Relaxed surfaces of HgMgLi4 (P-3m1)

Miller indices refer to the conventional cell with roughly a = 4.7 Å, c = 5.7 Å. A slab's termination, or an adsorbate's site, needn't be the most stable one. Unless it was free, the lattice is the bulk crystal's, which may come from another functional.

A (10-10) slab (2 Hg, 8 Li and 2 Mg atoms), relaxed in RPBE:
12
Lattice="4.7816 0 0 0 5.8601 0 0 0 21.2216" pbc="T T F"
Li 0 1.314 7.215
Li 0 4.356 7.159
Hg 2.391 5.704 8.437
Mg 2.391 2.772 8.45
Li 0 0.998 9.939
Li 0 4.007 9.862
Li 2.391 4.862 11.282
Li 2.391 1.854 11.359
Hg 0 0.156 12.784
Mg 0 3.088 12.772
Li 2.391 4.546 14.007
Li 2.391 1.504 14.063

A (10-10) slab (4 Hg, 16 Li and 4 Mg atoms), relaxed in RPBE with the first 12 atoms held:
24
Lattice="4.7816 5.8601 0 -4.7816 5.8601 0 0 0 21.2216" pbc="T T F"
Li 0 4.356 5.909
Li 0 10.216 5.909
Li 0 1.314 5.965
Li 0 7.174 5.965
Hg -2.391 5.704 7.187
Hg 2.391 5.704 7.187
Mg -2.391 8.632 7.2
Mg 2.391 8.632 7.2
Li 0 4.007 8.612
Li 0 9.867 8.612
Li 0 0.998 8.689
Li 0 6.858 8.689
Li -2.387 4.881 10.034
Li 2.387 4.881 10.034
Li -2.392 7.735 10.107
Li 2.392 7.735 10.107
Hg 0 0.155 11.532
Mg 0 3.091 11.519
Hg 0 6.014 11.546
Mg 0 8.948 11.513
Li -2.398 4.539 12.758
Li 2.398 4.539 12.758
Li -2.392 7.363 12.808
Li 2.392 7.363 12.808

A (10-11) slab (3 Hg, 12 Li and 3 Mg atoms), relaxed in RPBE with the first 6 atoms held:
18
Lattice="4.7816 0 0 2.3908 7.1755 0 0 0 23.027" pbc="T T F"
Li 4.782 4.553 10.542
Hg 2.391 2.396 10.708
Li 4.782 0.239 10.874
Li 4.782 7.059 12.312
Mg 2.391 4.789 12.399
Li 4.782 2.519 12.485
Li 2.391 6.675 6.937
Li 2.391 2.909 7.085
Hg 4.782 4.715 7.477
Li 4.782 2.212 8.847
Mg 2.391 0.119 8.91
Li 2.391 4.908 9.133
Li 2.391 2.175 13.938
Li 4.782 5.002 14.188
Hg 2.391 7.131 14.162
Mg 4.782 2.403 15.738
Li 2.391 4.66 15.842
Li 2.391 0.126 15.927

A (10-11) slab (3 Hg, 12 Li and 3 Mg atoms), relaxed in RPBE with the first 11 atoms held:
18
Lattice="4.7816 0 0 2.3908 7.1755 0 0 0 23.027" pbc="T T F"
Li 2.391 6.675 5.687
Li 2.391 2.909 5.835
Hg 4.782 4.715 6.227
Li 4.782 2.212 7.597
Mg 2.391 0.119 7.66
Li 2.391 4.908 7.883
Li 4.782 4.553 9.292
Hg 2.391 2.396 9.458
Li 4.782 0.239 9.624
Mg 2.391 4.789 11.149
Li 4.782 7.059 11.062
Li 4.782 2.478 11.144
Li 2.391 2.187 12.658
Li 4.782 4.97 12.909
Hg 2.391 7.131 12.892
Mg 4.782 2.395 14.454
Li 2.391 0.118 14.631
Li 2.391 4.666 14.575

A (10-11) slab with N added as an adsorbate (6 Hg, 24 Li, 6 Mg and 1 N atoms), relaxed in RPBE with the first 22 atoms held:
37
Lattice="2.3908 7.1755 0 -9.5631 0 0 0 0 23.027" pbc="T T F"
Li -7.172 6.675 5.687
Li -2.391 6.675 5.687
Li -7.172 2.909 5.835
Li -2.391 2.909 5.835
Hg -4.782 4.715 6.227
Hg 0 4.715 6.227
Li -4.782 2.212 7.597
Li 0 2.212 7.597
Mg -7.172 0.119 7.66
Mg -2.391 0.119 7.66
Li -7.172 4.908 7.883
Li -2.391 4.908 7.883
Li -4.782 4.553 9.292
Li 0 4.553 9.292
Hg -7.172 2.396 9.458
Hg -2.391 2.396 9.458
Li -4.782 0.239 9.624
Li 0 0.239 9.624
Mg -7.172 4.789 11.149
Mg -2.391 4.789 11.149
Li -4.782 7.059 11.062
Li 0 7.059 11.062
Li -0.089 2.443 11.226
Li -4.707 2.491 11.234
Li -7.194 2.131 12.665
Li -2.393 2.221 12.941
Hg 2.288 7.046 12.943
Hg -2.335 7.074 12.949
Li -0.039 5.016 12.968
Li -4.745 5.12 13.019
N -7.191 2.405 14.618
Mg -5.139 2.365 14.554
Mg 0.321 2.352 14.574
Li -2.379 0.147 14.749
Li -7.184 0.424 14.714
Li -7.202 4.358 14.651
Li -2.387 4.574 14.657

A (10-11) slab with N added as an adsorbate (6 Hg, 24 Li, 6 Mg and 1 N atoms), relaxed in RPBE with the first 22 atoms held:
37
Lattice="2.3908 7.1755 0 -9.5631 0 0 0 0 23.027" pbc="T T F"
Li -7.172 6.675 5.687
Li -2.391 6.675 5.687
Li -7.172 2.909 5.835
Li -2.391 2.909 5.835
Hg -4.782 4.715 6.227
Hg 0 4.715 6.227
Li -4.782 2.212 7.597
Li 0 2.212 7.597
Mg -7.172 0.119 7.66
Mg -2.391 0.119 7.66
Li -7.172 4.908 7.883
Li -2.391 4.908 7.883
Li -4.782 4.553 9.292
Li 0 4.553 9.292
Hg -7.172 2.396 9.458
Hg -2.391 2.396 9.458
Li -4.782 0.239 9.624
Li 0 0.239 9.624
Mg -7.172 4.789 11.149
Mg -2.391 4.789 11.149
Li -4.782 7.059 11.062
Li 0 7.059 11.062
Li -0.059 2.477 11.142
Li -4.728 2.505 11.183
Li -7.184 2.171 12.632
Hg 0.033 0.097 12.853
Li -2.401 1.951 12.854
Li 0.002 4.944 12.872
Hg -2.486 7.161 12.86
Li -4.786 4.953 13.032
Mg -4.872 2.371 14.485
Li -7.214 0.108 14.647
Mg 0.082 2.563 14.604
Li -1.966 4.638 14.69
N -0.011 4.56 14.74
Li -7.614 4.716 14.694
Li -0.064 6.515 14.892

A (10-11) slab (6 Hg, 24 Li and 6 Mg atoms), relaxed in RPBE with the first 22 atoms held:
36
Lattice="2.3908 7.1755 0 -9.5631 0 0 0 0 23.027" pbc="T T F"
Li -7.172 6.675 5.687
Li -2.391 6.675 5.687
Li -7.172 2.909 5.835
Li -2.391 2.909 5.835
Hg -4.782 4.715 6.227
Hg 0 4.715 6.227
Li -4.782 2.212 7.597
Li 0 2.212 7.597
Mg -7.172 0.119 7.66
Mg -2.391 0.119 7.66
Li -7.172 4.908 7.883
Li -2.391 4.908 7.883
Li -4.782 4.553 9.292
Li 0 4.553 9.292
Hg -7.172 2.396 9.458
Hg -2.391 2.396 9.458
Li -4.782 0.239 9.624
Li 0 0.239 9.624
Mg -7.172 4.789 11.149
Mg -2.391 4.789 11.149
Li -4.782 7.059 11.062
Li 0 7.059 11.062
Li -4.782 2.474 11.162
Li 0 2.471 11.165
Li -7.175 2.191 12.678
Li -2.401 2.185 12.679
Li -4.781 4.964 12.912
Li -0.003 4.972 12.912
Hg -7.171 7.137 12.871
Hg -2.379 7.132 12.882
Mg -4.813 2.382 14.462
Mg 0.01 2.385 14.453
Li -7.178 0.113 14.622
Li -2.381 0.106 14.639
Li -7.179 4.675 14.564
Li -2.389 4.674 14.565

A (10-10) slab (4 Hg, 16 Li and 4 Mg atoms), relaxed in r2SCAN:
24
Lattice="4.6962 0 0 0 5.7038 0 0 0 29.2323" pbc="T T F"
Li 0 1.341 7.153
Li 0 4.332 7.16
Mg 2.348 2.812 8.467
Hg 2.348 5.663 8.523
Li 0 1.207 9.826
Li 0 4.238 9.831
Li 2.348 1.443 11.221
Li 2.348 4.486 11.214
Mg 0 2.846 12.58
Hg 0 5.698 12.569
Li 2.348 1.201 13.93
Li 2.348 4.252 13.926
Li 0 1.452 15.306
Li 0 4.503 15.303
Hg 2.348 0.006 16.664
Mg 2.348 2.857 16.652
Li 0 1.218 18.019
Li 0 4.261 18.011
Li 2.348 1.466 19.401
Li 2.348 4.497 19.406
Hg 0 0.041 20.71
Mg 0 2.892 20.766
Li 2.348 1.372 22.073
Li 2.348 4.363 22.079

A (10-11) slab (5 Hg, 20 Li and 5 Mg atoms), relaxed in r2SCAN with the first 12 atoms held:
30
Lattice="4.6962 0 0 2.3481 7.0053 0 0 0 29.5789" pbc="T T F"
Li 2.348 1.925 12.011
Hg 2.348 6.927 12.248
Li 4.696 4.924 12.485
Li 2.348 4.41 13.783
Mg 4.696 2.244 13.903
Li 2.348 0.078 14.024
Li 2.348 6.569 15.322
Hg 4.696 4.566 15.559
Li 2.348 2.563 15.796
Li 4.696 2.049 17.094
Mg 4.696 6.888 17.215
Li 2.348 4.722 17.336
Li 4.696 2.148 7.083
Li 2.348 4.713 7.235
Mg 4.696 6.954 7.374
Li 4.696 4.327 8.845
Hg 2.348 2.318 8.878
Li 4.696 0.223 9.139
Li 4.696 6.804 10.532
Mg 2.348 4.603 10.624
Li 4.696 2.382 10.696
Li 4.696 4.22 18.667
Hg 2.348 2.192 18.865
Li 4.696 0.182 19.01
Li 4.696 6.721 20.376
Mg 2.348 4.396 20.621
Li 4.696 2.356 20.72
Hg 2.348 6.887 21.912
Li 2.348 1.598 22.453
Li 4.696 5.125 22.668

A (01-11) slab (5 Hg, 20 Li and 5 Mg atoms), relaxed in r2SCAN with the first 12 atoms held:
30
Lattice="4.6962 0 0 -2.3481 7.0053 0 0 0 29.9677" pbc="T T F"
Li 2.348 2.992 12.011
Hg 0 4.722 12.442
Li 2.348 6.453 12.873
Li 2.348 0.507 13.783
Mg 0 2.4 14.098
Li 2.348 4.293 14.413
Li 0 5.353 15.322
Hg 0 0.078 15.754
Li 2.348 1.808 16.185
Li 0 2.868 17.094
Mg 2.348 4.761 17.409
Li 0 6.655 17.724
Li 0 2.583 7.154
Li 0 6.874 7.506
Mg 2.348 4.741 7.634
Li 0 0.513 8.955
Hg 2.348 2.337 9.077
Li 0 4.19 9.453
Li 2.348 5.087 10.603
Mg 2.348 0.028 10.791
Li 0 2.053 11.092
Li 0 0.693 18.673
Hg 2.348 2.474 19.087
Li 0 4.213 19.325
Li 2.348 5.145 20.443
Mg 2.348 0.229 20.774
Li 0 2.146 21.02
Hg 0 4.752 22.057
Li 2.348 3.116 22.436
Li 2.348 6.461 22.9

A (11-20) slab (5 Hg, 20 Li and 5 Mg atoms), relaxed in r2SCAN with the first 6 atoms held:
30
Lattice="5.7038 0 0 0 8.134 0 0 0 23.7123" pbc="T T F"
Hg 0 0 11.856
Mg 2.852 0 11.856
Li 1.493 2.711 11.856
Li 4.545 2.711 11.856
Li 1.158 5.423 11.856
Li 4.211 5.423 11.856
Li 1.397 2.609 7.196
Li 4.387 2.59 7.18
Li 1.317 5.544 7.18
Li 4.307 5.525 7.196
Mg 2.852 0 7.313
Hg 0 0 7.513
Hg 0 4.067 9.326
Mg 2.852 4.067 9.464
Li 1.243 1.396 9.598
Li 4.268 1.391 9.59
Li 1.436 6.743 9.59
Li 4.461 6.738 9.598
Li 1.243 1.396 14.114
Li 4.268 1.391 14.122
Li 1.436 6.743 14.122
Li 4.461 6.738 14.114
Mg 2.852 4.067 14.249
Hg 0 4.067 14.386
Hg 0 0 16.199
Mg 2.852 0 16.399
Li 1.397 2.609 16.517
Li 4.387 2.59 16.533
Li 1.317 5.544 16.533
Li 4.307 5.525 16.517

A (20-21) slab (12 Hg, 48 Li and 12 Mg atoms), relaxed in r2SCAN:
72
Lattice="9.3923 0 0 2.3481 12.111 0 0 0 25.8125" pbc="T T F"
Li 2.315 6.373 7.153
Li 7.086 6.365 7.155
Mg 9.412 2.578 7.439
Li 2.176 0.209 7.704
Li 7.205 0.226 7.691
Li 2.304 9.969 8.174
Li 7.07 10.031 8.323
Hg 9.406 5.211 8.377
Hg 4.701 5.339 8.5
Li 2.6 3.484 8.597
Li 6.807 3.461 8.604
Mg 4.697 8.089 8.919
Mg 9.38 7.982 8.975
Li 4.703 0.626 9.298
Li 9.382 0.385 9.403
Li 7.102 5.943 9.843
Li 2.3 5.975 9.841
Hg 9.383 10.684 9.918
Hg 4.691 10.72 9.955
Li 9.385 3.348 10.38
Li 4.71 3.427 10.512
Li 2.357 8.864 10.692
Li 7.016 8.753 10.76
Mg 7.067 1.326 10.927
Mg 2.318 1.367 10.886
Li 9.389 5.876 11.303
Li 4.702 6.005 11.303
Li 7.044 11.287 11.595
Li 2.344 11.329 11.741
Hg 2.344 4.004 12.016
Hg 7.078 3.999 11.982
Li 9.397 8.785 12.105
Li 4.673 8.855 12.169
Li 4.66 1.962 12.759
Li 9.423 2.085 12.767
Mg 2.331 6.722 12.882
Mg 7.062 6.665 12.93
Li 9.362 11.301 13.045
Li 4.732 11.424 13.054
Li 4.719 4.532 13.643
Li 9.388 4.602 13.708
Hg 2.315 9.387 13.83
Hg 7.048 9.382 13.797
Li 7.048 2.057 14.071
Li 2.348 2.099 14.217
Li 4.691 7.381 14.509
Li 9.396 7.51 14.51
Mg 7.074 12.019 14.927
Mg 11.717 12.06 14.886
Li 7.035 4.523 15.12
Li 2.376 4.634 15.052
Li 4.682 9.959 15.3
Li 9.4 10.038 15.432
Hg 4.701 2.667 15.857
Hg 9.402 2.702 15.894
Li 2.291 7.443 15.97
Li 7.092 7.411 15.971
Li 7.055 0.891 16.409
Li 2.341 0.649 16.514
Mg 9.405 5.404 16.838
Mg 4.696 5.298 16.893
Li 2.585 9.925 17.209
Li 6.792 9.902 17.215
Hg 4.691 8.047 17.313
Hg 9.378 8.175 17.436
Li 2.322 3.355 17.49
Li 7.088 3.417 17.639
Li 9.232 1.049 18.122
Li 4.868 1.067 18.109
Mg 9.372 10.808 18.374
Li 2.307 7.021 18.658
Li 7.077 7.014 18.659

A (20-21) slab (12 Hg, 48 Li and 12 Mg atoms), relaxed in r2SCAN:
72
Lattice="4.6962 0 0 0 24.222 0 0 0 25.8125" pbc="T T F"
Li 2.348 23.694 7.022
Li 0 10.905 7.218
Mg 0 2.621 7.353
Li 2.348 4.859 7.731
Li 0 17.494 7.707
Li 0 7.362 8.18
Hg 2.348 12.173 8.44
Li 2.348 19.623 8.352
Hg 0 0.079 8.482
Li 0 14.032 8.483
Li 2.348 1.784 8.941
Mg 2.348 9.39 8.915
Mg 0 21.553 8.996
Li 2.348 16.9 9.33
Li 0 4.835 9.375
Li 2.348 23.403 9.818
Hg 2.348 6.744 9.901
Li 0 11.576 9.852
Hg 0 18.887 10.003
Li 2.348 14.087 10.371
Li 0 2.027 10.478
Li 0 8.711 10.64
Li 2.348 20.635 10.866
Mg 2.348 4.048 10.967
Mg 0 16.119 10.959
Li 2.348 11.509 11.3
Li 0 23.73 11.27
Li 0 6.234 11.654
Li 2.348 18.144 11.71
Hg 2.348 1.358 11.974
Hg 0 13.462 12.004
Li 2.348 8.645 12.119
Li 0 20.878 12.14
Li 0 3.376 12.758
Li 2.348 15.33 12.794
Mg 0 10.771 12.91
Mg 2.348 22.921 12.903
Li 0 18.362 13.018
Li 2.348 6.093 13.055
Li 0 0.825 13.693
Li 2.348 12.814 13.673
Hg 0 8.112 13.839
Hg 2.348 20.23 13.808
Li 0 15.548 14.103
Li 2.348 3.236 14.158
Li 2.348 9.961 14.543
Li 0 22.182 14.513
Mg 0 5.422 14.845
Li 0 13.057 14.946
Mg 2.348 17.573 14.853
Li 2.348 0.759 15.172
Li 2.348 7.442 15.335
Li 0 19.605 15.442
Hg 2.348 14.805 15.81
Hg 0 2.726 15.911
Li 0 10.289 15.995
Li 2.348 22.115 15.96
Li 2.348 4.634 16.438
Li 0 16.792 16.482
Mg 2.348 12.139 16.816
Mg 0 0.08 16.897
Li 0 7.686 16.872
Hg 2.348 9.391 17.331
Li 2.348 19.66 17.329
Hg 0 21.519 17.372
Li 0 14.069 17.461
Li 2.348 2.108 17.633
Li 0 4.611 18.081
Li 2.348 16.198 18.106
Mg 2.348 6.848 18.46
Li 2.348 22.786 18.594
Li 0 9.998 18.791

A (10-12) slab (5 Hg, 20 Li and 5 Mg atoms), relaxed in r2SCAN:
30
Lattice="4.6962 0 0 0 9.9346 0 0 0 24.8766" pbc="T T F"
Li 0 6.184 6.444
Li 2.348 9.506 6.802
Mg 0 1.786 7.717
Hg 2.348 6.844 7.848
Li 2.348 4.005 8.135
Li 0 8.633 8.285
Li 0 5.973 9.257
Li 2.348 1.277 9.399
Hg 0 3.268 10.086
Mg 2.348 8.309 10.169
Li 2.348 5.303 10.638
Li 0 0.484 10.841
Li 2.348 2.736 11.674
Li 0 7.812 11.833
Mg 0 4.912 12.438
Hg 2.348 9.88 12.438
Li 0 2.012 13.044
Li 2.348 7.089 13.202
Li 0 9.341 14.035
Li 2.348 4.522 14.239
Mg 2.348 1.515 14.708
Hg 0 6.556 14.791
Li 2.348 8.548 15.478
Li 0 3.852 15.62
Li 0 1.191 16.592
Li 2.348 5.819 16.742
Hg 2.348 2.98 17.028
Mg 0 8.038 17.16
Li 2.348 0.318 18.074
Li 0 3.64 18.433

A (01-12) slab (5 Hg, 20 Li and 5 Mg atoms), relaxed in r2SCAN:
30
Lattice="4.6962 0 0 0 9.9346 0 0 0 24.3282" pbc="T T F"
Li 2.348 3.543 7.104
Li 0 8.181 7.118
Mg 0 1.736 7.637
Li 0 5.085 7.567
Hg 2.348 6.754 7.758
Li 2.348 9.697 7.798
Li 0 6.906 9.584
Li 2.348 1.775 9.701
Hg 0 9.901 9.793
Mg 2.348 4.94 9.868
Li 0 3.246 10.136
Li 2.348 8.279 10.063
Li 2.348 0.257 11.927
Li 0 1.584 12.168
Hg 2.348 3.33 12.164
Li 0 5.076 12.16
Mg 0 8.297 12.164
Li 2.348 6.403 12.401
Li 0 3.414 14.192
Li 2.348 8.315 14.265
Mg 2.348 1.719 14.46
Hg 0 6.693 14.536
Li 2.348 4.885 14.627
Li 0 9.689 14.744
Li 2.348 6.898 16.53
Hg 2.348 9.84 16.57
Mg 0 4.924 16.691
Li 0 1.575 16.761
Li 2.348 3.116 17.225
Li 0 8.413 17.21

A (10-13) slab (12 Hg, 48 Li and 12 Mg atoms), relaxed in r2SCAN with the first 30 atoms held:
72
Lattice="9.3923 0 0 2.3481 13.4684 0 0 0 24.6542" pbc="T T F"
Li 2.348 4.276 10.522
Li 7.044 4.276 10.522
Mg 2.348 7.308 10.605
Mg 7.044 7.308 10.605
Li 2.348 10.339 10.687
Li 7.044 10.339 10.687
Li 2.348 1.678 11.367
Li 7.044 1.678 11.367
Hg 4.696 12.2 11.466
Hg 9.392 12.2 11.466
Li 4.696 9.253 11.565
Li 9.392 9.253 11.565
Li 4.696 0.592 12.245
Li 9.392 0.592 12.245
Mg 4.696 3.623 12.327
Mg 9.392 3.623 12.327
Li 4.696 6.655 12.41
Li 9.392 6.655 12.41
Li 2.348 11.462 13.089
Li 7.044 11.462 13.089
Hg 2.348 8.515 13.188
Hg 7.044 8.515 13.188
Li 2.348 5.569 13.287
Li 7.044 5.569 13.287
Li 4.696 10.376 13.967
Li 9.392 10.376 13.967
Mg 4.696 13.407 14.049
Mg 9.392 13.407 14.049
Li 2.348 2.971 14.132
Li 7.044 2.971 14.132
Li 4.723 6.618 6.444
Li 9.407 6.321 6.551
Li 4.369 3.675 7.455
Li 7.043 9.224 7.617
Li 2.349 9.116 7.651
Mg 1.359 3.711 7.761
Li 7.588 3.769 7.83
Hg 2.462 6.263 8.02
Hg 6.995 6.417 8.012
Li 2.418 1.036 8.703
Li 6.99 0.983 8.728
Li 9.383 8.045 8.852
Li 4.685 8.061 8.885
Mg 4.679 11.094 8.919
Mg 9.407 11.057 8.924
Li 4.742 5.398 9.572
Li 9.348 5.461 9.621
Li 2.352 13.052 9.749
Hg 4.736 2.369 9.783
Hg 9.307 2.404 9.76
Li 7.033 12.988 9.766
Hg 4.782 4.843 14.894
Hg 9.353 4.878 14.871
Li 4.692 7.664 14.905
Li 9.404 7.727 14.888
Li 4.741 1.785 15.034
Li 9.346 1.849 15.082
Mg 2.366 9.621 15.735
Mg 7.029 9.658 15.73
Li 2.36 12.654 15.769
Li 7.054 12.67 15.802
Li 7.099 6.264 15.926
Li 2.278 6.211 15.951
Hg 7.093 0.83 16.642
Hg 2.235 0.983 16.634
Li 6.501 3.478 16.824
Mg 3.337 3.536 16.893
Li 9.393 11.491 17.037
Li 4.695 11.599 17.003
Li 9.72 3.571 17.199
Li 4.682 0.926 18.103
Li 9.366 0.629 18.21
